Relaxed structures: Fm-3m KCl(100) on P63mc CdSe(10-10)

5 cells of KCl(100) on 3 of CdSe(10-10), with [011] along [1-210]; the film is strained by −1.9% and −4.2% in the plane and +0.8% along its normal. The learned potential PET-MAD placed the film on the substrate, for up to three pairs of terminations. DFT then relaxed up to 6 Å on each side of the interface, with the rest of the substrate held and the rest of the film rigid, and the same atoms of each slab alone.

The strained slab of Fm-3m KCl(100) alone (30 Cl and 30 K atoms), relaxed in r2SCAN+rVV10:
60
Lattice="4.3285 0 0 0 21.146 0 0 0 28.8" pbc="T T F"
Cl 2.162 4.659 6.548
Cl 2.156 13.119 6.546
Cl 2.162 0.428 6.555
K 0 2.546 6.567
K 4.325 6.774 6.576
Cl 2.158 8.889 6.552
K 4.319 11.005 6.571
K 4.324 15.229 6.572
Cl 2.16 17.344 6.557
K 4.328 19.458 6.58
K 2.165 0.425 9.693
Cl 4.328 2.541 9.686
K 2.165 4.654 9.682
Cl 4.327 6.769 9.689
K 2.164 8.882 9.686
Cl 4.327 10.996 9.686
K 2.163 13.111 9.685
Cl 4.326 15.225 9.689
K 2.164 17.339 9.691
Cl 4.327 19.456 9.692
Cl 2.164 0.425 12.828
K 0 2.539 12.828
Cl 2.164 4.654 12.828
K 0 6.768 12.828
Cl 2.164 8.883 12.828
K 0 10.998 12.828
Cl 2.164 13.112 12.828
K 0 15.227 12.828
Cl 2.164 17.341 12.828
K 0 19.456 12.828
K 2.164 0.425 15.972
Cl 0 2.539 15.972
K 2.164 4.654 15.972
Cl 0 6.768 15.972
K 2.164 8.883 15.972
Cl 0 10.998 15.972
K 2.164 13.112 15.972
Cl 0 15.227 15.972
K 2.164 17.341 15.972
Cl 0 19.456 15.972
Cl 2.169 0.429 19.114
K 0.006 2.544 19.114
Cl 2.169 4.658 19.114
K 0.006 6.773 19.114
Cl 2.169 8.887 19.114
K 0.006 11.002 19.114
Cl 2.169 13.116 19.114
K 0.006 15.231 19.114
Cl 2.169 17.346 19.114
K 0.006 19.461 19.114
K 2.163 0.427 22.231
K 2.163 4.656 22.231
K 2.163 8.885 22.231
K 2.163 13.114 22.231
K 2.163 17.344 22.231
Cl 4.327 2.542 22.254
Cl 4.327 6.771 22.254
Cl 4.327 11 22.254
Cl 4.327 15.229 22.254
Cl 4.327 19.458 22.254
